Relaxed structures from a DFT study of WCl5 adsorbed on TiN(111), with a full layer of O in the places of the next N, and H on one O in three

They can include metastable forms and reference structures, such as a clean host or a free molecule. Learned potentials proposed many of the starting structures, and made any amorphous part.

A slab (Cl5H4N36O24Ti48W, net moment 1.4 μB), relaxed in r2SCAN+rVV10 with the first 48 atoms held:
118
Lattice="10.3475 0 0 -5.1737 8.9612 0 0 0 31" pbc="T T F"
O 1.725 0 5
O 6.898 0 5
O -0.862 1.494 5
O 4.311 1.494 5
O 1.725 2.987 5
O 6.898 2.987 5
O -0.862 4.481 5
O 4.311 4.481 5
O -3.449 5.974 5
O 1.725 5.974 5
O -0.862 7.468 5
O 4.311 7.468 5
Ti 3.449 0 5.95
Ti 8.623 0 5.95
Ti 0.862 1.494 5.95
Ti 6.036 1.494 5.95
Ti -1.725 2.987 5.95
Ti 3.449 2.987 5.95
Ti 0.862 4.481 5.95
Ti 6.036 4.481 5.95
Ti -1.725 5.974 5.95
Ti 3.449 5.974 5.95
Ti -4.311 7.468 5.95
Ti 0.862 7.468 5.95
N 0 0 7.17
N 5.174 0 7.17
N 2.587 1.494 7.17
N 7.761 1.494 7.17
N 0 2.987 7.17
N 5.174 2.987 7.17
N -2.587 4.481 7.17
N 2.587 4.481 7.17
N 0 5.974 7.17
N 5.174 5.974 7.17
N -2.587 7.468 7.17
N 2.587 7.468 7.17
Ti 1.725 0 8.389
Ti 6.898 0 8.389
Ti -0.862 1.494 8.389
Ti 4.311 1.494 8.389
Ti 1.725 2.987 8.389
Ti 6.898 2.987 8.389
Ti -0.862 4.481 8.389
Ti 4.311 4.481 8.389
Ti -3.449 5.974 8.389
Ti 1.725 5.974 8.389
Ti -0.862 7.468 8.389
Ti 4.311 7.468 8.389
N 0.868 1.492 9.619
N 6.029 1.496 9.619
N -1.718 2.985 9.619
N 3.456 2.979 9.617
N 0.87 4.458 9.601
N 6.044 4.495 9.593
N -1.722 5.984 9.612
N 3.444 5.98 9.619
N -4.305 7.475 9.613
N 0.86 7.473 9.618
N -1.728 8.958 9.609
N 3.427 8.959 9.604
Ti 7.738 1.487 10.843
Ti 5.204 3.041 10.813
Ti -2.581 4.495 10.818
Ti 2.589 4.456 10.831
Ti 0.023 5.929 10.788
Ti 5.182 5.986 10.822
Ti 5.124 8.959 10.796
Ti 5.125 0.013 10.875
Ti 2.62 1.455 10.881
Ti 0.022 2.971 10.868
Ti -2.564 7.509 10.897
Ti 2.564 7.48 10.865
N 4.344 1.552 12.017
N -3.443 5.984 12.046
N -0.851 7.421 12.017
N -3.483 8.954 12.034
N -0.854 1.499 12.075
N 1.719 2.984 12.068
N 6.884 2.991 12.07
N -0.852 4.471 12.064
N 4.322 4.474 12.059
N 1.724 5.984 12.071
N 4.3 7.477 12.066
N 1.718 8.952 12.081
Ti 0.938 1.413 13.218
Ti 5.988 1.404 13.243
Ti 3.407 2.939 13.205
Ti -1.676 5.957 13.201
Ti 0.719 7.513 13.231
Ti 6 7.505 13.2
Ti 8.678 0.091 13.292
Ti 8.539 2.998 13.271
Ti 0.914 4.571 13.287
Ti 6.083 4.55 13.259
Ti 3.506 5.908 13.255
O 7.744 1.497 14.237
O -2.587 4.497 14.246
O 2.592 4.48 14.225
O -0.011 5.975 14.249
O 5.187 5.982 14.245
O -5.168 8.951 14.25
O 0.008 2.985 14.338
O -0.061 8.95 14.294
O 2.606 1.519 14.406
O 5.174 2.998 14.364
O 2.578 7.467 14.363
O -2.601 7.378 14.519
Ti 3.462 0.167 15.343
H 0.105 2.943 15.317
H 5.074 3.118 15.332
H -2.974 6.877 15.264
H 2.57 7.433 15.328
Cl -3.374 8.585 17.04
Cl 5 0.594 17.108
Cl 3.941 3.79 17.072
Cl 0.754 2.805 17.293
W 2.847 1.783 17.43
Cl 3.105 1.361 19.627

A slab (Cl5H4N36O24Ti48W, net moment 1.7 μB), relaxed in r2SCAN+rVV10 with the first 48 atoms held:
118
Lattice="10.3475 0 0 -5.1737 8.9612 0 0 0 31" pbc="T T F"
O 1.725 0 5
O 6.898 0 5
O -0.862 1.494 5
O 4.311 1.494 5
O 1.725 2.987 5
O 6.898 2.987 5
O -0.862 4.481 5
O 4.311 4.481 5
O -3.449 5.974 5
O 1.725 5.974 5
O -0.862 7.468 5
O 4.311 7.468 5
Ti 3.449 0 5.95
Ti 8.623 0 5.95
Ti 0.862 1.494 5.95
Ti 6.036 1.494 5.95
Ti -1.725 2.987 5.95
Ti 3.449 2.987 5.95
Ti 0.862 4.481 5.95
Ti 6.036 4.481 5.95
Ti -1.725 5.974 5.95
Ti 3.449 5.974 5.95
Ti -4.311 7.468 5.95
Ti 0.862 7.468 5.95
N 0 0 7.17
N 5.174 0 7.17
N 2.587 1.494 7.17
N 7.761 1.494 7.17
N 0 2.987 7.17
N 5.174 2.987 7.17
N -2.587 4.481 7.17
N 2.587 4.481 7.17
N 0 5.974 7.17
N 5.174 5.974 7.17
N -2.587 7.468 7.17
N 2.587 7.468 7.17
Ti 1.725 0 8.389
Ti 6.898 0 8.389
Ti -0.862 1.494 8.389
Ti 4.311 1.494 8.389
Ti 1.725 2.987 8.389
Ti 6.898 2.987 8.389
Ti -0.862 4.481 8.389
Ti 4.311 4.481 8.389
Ti -3.449 5.974 8.389
Ti 1.725 5.974 8.389
Ti -0.862 7.468 8.389
Ti 4.311 7.468 8.389
N 0.861 1.497 9.616
N 6.034 1.497 9.616
N -1.722 2.987 9.614
N 3.454 2.987 9.614
N 0.86 4.478 9.612
N 6.033 4.477 9.612
N -1.726 5.979 9.615
N 3.448 5.978 9.615
N -4.307 7.468 9.615
N 0.867 7.469 9.616
N -1.726 8.958 9.613
N 3.446 8.957 9.613
Ti 2.589 1.493 10.834
Ti 7.761 1.49 10.834
Ti -0.001 2.99 10.845
Ti 2.586 4.48 10.834
Ti 7.758 4.48 10.833
Ti -0.001 5.973 10.835
Ti 5.174 5.973 10.834
Ti -0.001 8.96 10.84
Ti 5.173 8.959 10.835
Ti 5.175 2.99 10.853
Ti -2.587 7.471 10.853
Ti 2.588 7.468 10.853
N -0.859 1.502 12.065
N 4.315 1.5 12.071
N 1.713 2.987 12.066
N 6.886 2.985 12.065
N -0.854 4.469 12.065
N 4.318 4.471 12.065
N -3.447 5.982 12.066
N 1.727 5.984 12.065
N -0.874 7.47 12.071
N 4.299 7.469 12.067
N -3.441 8.95 12.067
N 1.73 8.953 12.073
Ti 0.901 1.428 13.249
Ti -1.687 5.916 13.249
Ti 3.487 5.917 13.247
Ti 3.485 0.066 13.277
Ti 8.656 0.068 13.27
Ti 6.068 1.44 13.27
Ti 3.385 2.987 13.262
Ti 8.546 2.991 13.251
Ti 6.069 4.541 13.265
Ti 0.904 4.55 13.262
Ti 0.792 7.471 13.264
Ti 5.964 7.466 13.256
O 10.344 0.002 14.237
O 2.583 4.471 14.239
O 7.76 4.473 14.238
O 2.582 1.494 14.254
O 7.763 1.494 14.255
O -0.002 5.967 14.256
O 5.172 5.969 14.288
O -0.003 8.958 14.259
O -0.002 2.984 14.382
O 5.17 2.994 14.367
O -2.594 7.467 14.37
O 2.59 7.471 14.369
H -0.004 2.969 15.348
H -2.654 7.352 15.341
H 2.647 7.356 15.34
H 5.164 3.093 15.361
Cl -2.979 5.857 16.963
Cl 2.952 5.892 16.967
Cl 5.141 3.545 17.32
Cl 5.181 8.235 17.301
W 5.163 5.936 17.607
Cl 5.165 5.875 19.813

A slab (Cl5H4N36O24Ti48W, net moment 1.7 μB), relaxed in r2SCAN+rVV10 with the first 48 atoms held:
118
Lattice="10.3475 0 0 -5.1737 8.9612 0 0 0 31" pbc="T T F"
O 1.725 0 5
O 6.898 0 5
O -0.862 1.494 5
O 4.311 1.494 5
O 1.725 2.987 5
O 6.898 2.987 5
O -0.862 4.481 5
O 4.311 4.481 5
O -3.449 5.974 5
O 1.725 5.974 5
O -0.862 7.468 5
O 4.311 7.468 5
Ti 3.449 0 5.95
Ti 8.623 0 5.95
Ti 0.862 1.494 5.95
Ti 6.036 1.494 5.95
Ti -1.725 2.987 5.95
Ti 3.449 2.987 5.95
Ti 0.862 4.481 5.95
Ti 6.036 4.481 5.95
Ti -1.725 5.974 5.95
Ti 3.449 5.974 5.95
Ti -4.311 7.468 5.95
Ti 0.862 7.468 5.95
N 0 0 7.17
N 5.174 0 7.17
N 2.587 1.494 7.17
N 7.761 1.494 7.17
N 0 2.987 7.17
N 5.174 2.987 7.17
N -2.587 4.481 7.17
N 2.587 4.481 7.17
N 0 5.974 7.17
N 5.174 5.974 7.17
N -2.587 7.468 7.17
N 2.587 7.468 7.17
Ti 1.725 0 8.389
Ti 6.898 0 8.389
Ti -0.862 1.494 8.389
Ti 4.311 1.494 8.389
Ti 1.725 2.987 8.389
Ti 6.898 2.987 8.389
Ti -0.862 4.481 8.389
Ti 4.311 4.481 8.389
Ti -3.449 5.974 8.389
Ti 1.725 5.974 8.389
Ti -0.862 7.468 8.389
Ti 4.311 7.468 8.389
N 0.861 1.497 9.616
N 6.034 1.497 9.616
N -1.722 2.987 9.614
N 3.454 2.987 9.614
N 0.86 4.478 9.612
N 6.033 4.477 9.612
N -1.726 5.979 9.615
N 3.448 5.978 9.615
N -4.307 7.468 9.615
N 0.867 7.469 9.616
N -1.726 8.958 9.613
N 3.446 8.957 9.613
Ti 2.589 1.493 10.834
Ti 7.761 1.49 10.835
Ti -0.001 2.99 10.845
Ti 2.586 4.48 10.834
Ti 7.759 4.48 10.833
Ti -0.001 5.973 10.835
Ti 5.174 5.973 10.834
Ti 0 8.96 10.84
Ti 5.173 8.959 10.835
Ti 5.175 2.99 10.853
Ti -2.587 7.471 10.853
Ti 2.588 7.468 10.853
N -0.858 1.502 12.065
N 4.316 1.5 12.071
N 1.713 2.987 12.066
N 6.886 2.985 12.065
N -0.854 4.469 12.065
N 4.318 4.471 12.066
N -3.447 5.982 12.066
N 1.727 5.984 12.065
N -0.874 7.47 12.071
N 4.299 7.469 12.067
N -3.44 8.95 12.067
N 1.73 8.953 12.073
Ti 0.901 1.428 13.249
Ti -1.687 5.916 13.249
Ti 3.488 5.917 13.247
Ti 3.485 0.066 13.277
Ti 8.656 0.068 13.27
Ti 6.068 1.44 13.27
Ti 3.385 2.987 13.262
Ti 8.547 2.991 13.251
Ti 6.069 4.541 13.265
Ti 0.905 4.55 13.262
Ti 0.792 7.47 13.264
Ti 5.964 7.467 13.256
O 10.345 0.001 14.237
O 2.583 4.471 14.239
O 7.76 4.473 14.238
O 2.582 1.494 14.254
O 7.763 1.494 14.254
O -0.002 5.967 14.256
O 5.173 5.969 14.288
O -0.003 8.957 14.258
O -0.002 2.984 14.382
O 5.171 2.993 14.368
O -2.594 7.467 14.37
O 2.59 7.471 14.369
H -0.004 2.969 15.348
H -2.653 7.351 15.341
H 2.648 7.358 15.341
H 5.169 3.092 15.361
Cl -2.969 5.876 16.965
Cl 2.963 5.877 16.964
Cl 5.17 3.545 17.321
Cl 5.171 8.237 17.308
W 5.171 5.937 17.608
Cl 5.169 5.872 19.814

A slab (Cl5H4N36O24Ti48W, net moment 1.5 μB), relaxed in rev-vdW-DF2 with the first 48 atoms held:
118
Lattice="10.362 0 0 -5.181 8.9737 0 0 0 31.0434" pbc="T T F"
O 1.727 0 5.007
O 6.908 0 5.007
O -0.863 1.496 5.007
O 4.317 1.496 5.007
O 1.727 2.991 5.007
O 6.908 2.991 5.007
O -0.863 4.487 5.007
O 4.317 4.487 5.007
O -3.454 5.982 5.007
O 1.727 5.982 5.007
O -0.863 7.479 5.007
O 4.317 7.479 5.007
Ti 3.454 0 5.958
Ti 8.635 0 5.958
Ti 0.863 1.496 5.958
Ti 6.045 1.496 5.958
Ti -1.727 2.991 5.958
Ti 3.454 2.991 5.958
Ti 0.863 4.487 5.958
Ti 6.045 4.487 5.958
Ti -1.727 5.982 5.958
Ti 3.454 5.982 5.958
Ti -4.317 7.479 5.958
Ti 0.863 7.479 5.958
N 0 0 7.18
N 5.181 0 7.18
N 2.591 1.496 7.18
N 7.772 1.496 7.18
N 0 2.991 7.18
N 5.181 2.991 7.18
N -2.591 4.487 7.18
N 2.591 4.487 7.18
N 0 5.982 7.18
N 5.181 5.982 7.18
N -2.591 7.479 7.18
N 2.591 7.479 7.18
Ti 1.727 0 8.401
Ti 6.908 0 8.401
Ti -0.863 1.496 8.401
Ti 4.317 1.496 8.401
Ti 1.727 2.991 8.401
Ti 6.908 2.991 8.401
Ti -0.863 4.487 8.401
Ti 4.317 4.487 8.401
Ti -3.454 5.982 8.401
Ti 1.727 5.982 8.401
Ti -0.863 7.479 8.401
Ti 4.317 7.479 8.401
N 0.862 1.499 9.629
N 6.043 1.5 9.63
N -1.724 2.992 9.628
N 3.459 2.992 9.628
N 0.862 4.484 9.626
N 6.042 4.484 9.625
N -1.729 5.987 9.628
N 3.453 5.987 9.628
N -4.313 7.479 9.628
N 0.868 7.48 9.629
N -1.728 8.971 9.627
N 3.451 8.97 9.626
Ti 2.59 4.487 10.849
Ti 7.77 4.487 10.849
Ti -0.001 5.982 10.85
Ti 5.181 5.982 10.849
Ti 5.181 0 10.854
Ti 2.592 1.496 10.85
Ti 7.772 1.493 10.851
Ti 0 2.994 10.863
Ti 5.182 2.994 10.869
Ti -2.59 7.482 10.868
Ti 2.592 7.48 10.868
Ti 5.18 8.972 10.851
N -0.859 1.504 12.081
N 4.322 1.503 12.085
N 1.716 2.992 12.082
N 6.896 2.99 12.081
N -0.855 4.476 12.081
N 4.324 4.477 12.08
N -3.451 5.991 12.079
N 1.729 5.992 12.079
N -0.875 7.481 12.085
N 4.305 7.48 12.081
N -3.446 8.964 12.082
N 1.732 8.966 12.087
Ti 3.49 0.067 13.291
Ti 8.67 0.068 13.285
Ti 0.902 1.429 13.267
Ti 6.077 1.44 13.285
Ti 3.388 2.993 13.277
Ti 8.558 2.995 13.269
Ti 6.078 4.549 13.279
Ti 0.906 4.557 13.278
Ti -1.69 5.923 13.264
Ti 3.493 5.925 13.261
Ti 0.792 7.481 13.278
Ti 5.972 7.476 13.271
O 2.586 1.496 14.284
O 7.773 1.497 14.285
O 2.587 4.481 14.272
O 7.77 4.483 14.271
O -0.002 5.977 14.286
O 5.18 5.979 14.315
O -0.003 8.971 14.288
O 5.179 8.973 14.273
O -0.001 2.989 14.409
O 5.178 2.999 14.399
O -2.596 7.477 14.396
O 2.593 7.48 14.396
H -0.004 2.976 15.384
H 5.176 3.082 15.396
H -2.644 7.375 15.376
H 2.64 7.378 15.376
Cl -2.987 5.88 17.042
Cl 2.977 5.882 17.043
Cl 5.175 3.555 17.429
Cl 5.176 8.236 17.433
W 5.176 5.934 17.71
Cl 5.172 5.878 19.925

A slab (Cl5H4N36O24Ti48W, net moment 1.5 μB), relaxed in vdW-DF2 with the first 48 atoms held:
118
Lattice="10.6041 0 0 -5.3021 9.1834 0 0 0 31.7688" pbc="T T F"
O 1.768 0 5.124
O 7.069 0 5.124
O -0.883 1.531 5.124
O 4.418 1.531 5.124
O 1.768 3.061 5.124
O 7.069 3.061 5.124
O -0.883 4.592 5.124
O 4.418 4.592 5.124
O -3.535 6.122 5.124
O 1.768 6.122 5.124
O -0.883 7.653 5.124
O 4.418 7.653 5.124
Ti 3.534 0 6.098
Ti 8.837 0 6.098
Ti 0.883 1.531 6.098
Ti 6.186 1.531 6.098
Ti -1.768 3.061 6.098
Ti 3.534 3.061 6.098
Ti 0.883 4.592 6.098
Ti 6.186 4.592 6.098
Ti -1.768 6.122 6.098
Ti 3.534 6.122 6.098
Ti -4.418 7.653 6.098
Ti 0.883 7.653 6.098
N 0 0 7.348
N 5.302 0 7.348
N 2.651 1.531 7.348
N 7.953 1.531 7.348
N 0 3.061 7.348
N 5.302 3.061 7.348
N -2.651 4.592 7.348
N 2.651 4.592 7.348
N 0 6.122 7.348
N 5.302 6.122 7.348
N -2.651 7.653 7.348
N 2.651 7.653 7.348
Ti 1.768 0 8.597
Ti 7.069 0 8.597
Ti -0.883 1.531 8.597
Ti 4.418 1.531 8.597
Ti 1.768 3.061 8.597
Ti 7.069 3.061 8.597
Ti -0.883 4.592 8.597
Ti 4.418 4.592 8.597
Ti -3.535 6.122 8.597
Ti 1.768 6.122 8.597
Ti -0.883 7.653 8.597
Ti 4.418 7.653 8.597
N 0.881 4.588 9.85
N 6.183 4.587 9.849
N 3.531 9.18 9.85
N 0.882 1.535 9.853
N 6.184 1.535 9.853
N -1.763 3.061 9.852
N 3.54 3.061 9.852
N -1.769 6.128 9.852
N 3.533 6.127 9.852
N -4.413 7.654 9.851
N 0.889 7.654 9.852
N -1.769 9.18 9.85
Ti 5.301 -0.001 11.101
Ti 2.652 1.53 11.096
Ti 7.953 1.528 11.097
Ti 0 3.065 11.121
Ti 5.304 3.065 11.127
Ti 2.65 4.59 11.095
Ti 7.952 4.592 11.094
Ti -0.001 6.122 11.095
Ti 5.303 6.121 11.093
Ti -2.65 7.659 11.126
Ti 2.653 7.655 11.126
Ti 5.3 9.181 11.096
N -0.88 1.538 12.363
N 4.422 1.537 12.367
N 1.757 3.061 12.363
N 7.058 3.06 12.363
N -0.876 4.582 12.362
N 4.425 4.583 12.361
N -3.533 6.13 12.36
N 1.768 6.131 12.36
N -0.894 7.655 12.366
N 4.407 7.655 12.362
N -3.527 9.175 12.364
N 1.772 9.177 12.368
Ti 3.577 0.078 13.605
Ti 8.878 0.08 13.601
Ti 0.928 1.455 13.58
Ti 6.225 1.466 13.597
Ti 3.456 3.063 13.591
Ti 8.748 3.067 13.582
Ti 0.932 4.673 13.593
Ti 6.226 4.665 13.593
Ti -1.723 6.054 13.577
Ti 3.579 6.056 13.571
Ti 0.8 7.658 13.59
Ti 6.101 7.653 13.582
O 2.647 1.531 14.593
O 7.955 1.532 14.594
O 2.648 4.587 14.578
O 7.952 4.588 14.579
O -0.001 6.117 14.593
O 5.301 6.119 14.611
O -0.003 9.181 14.597
O 5.299 9.182 14.583
O -0.001 3.06 14.724
O 5.3 3.069 14.716
O -2.656 7.654 14.711
O 2.653 7.656 14.71
H -0.004 3.047 15.696
H 5.295 3.129 15.704
H -2.699 7.581 15.688
H 2.689 7.581 15.687
Cl 3.047 6.008 17.448
Cl -3.119 6.013 17.452
Cl 5.268 3.624 17.873
Cl 5.261 8.411 17.902
W 5.266 6.053 18.197
Cl 5.261 5.986 20.453
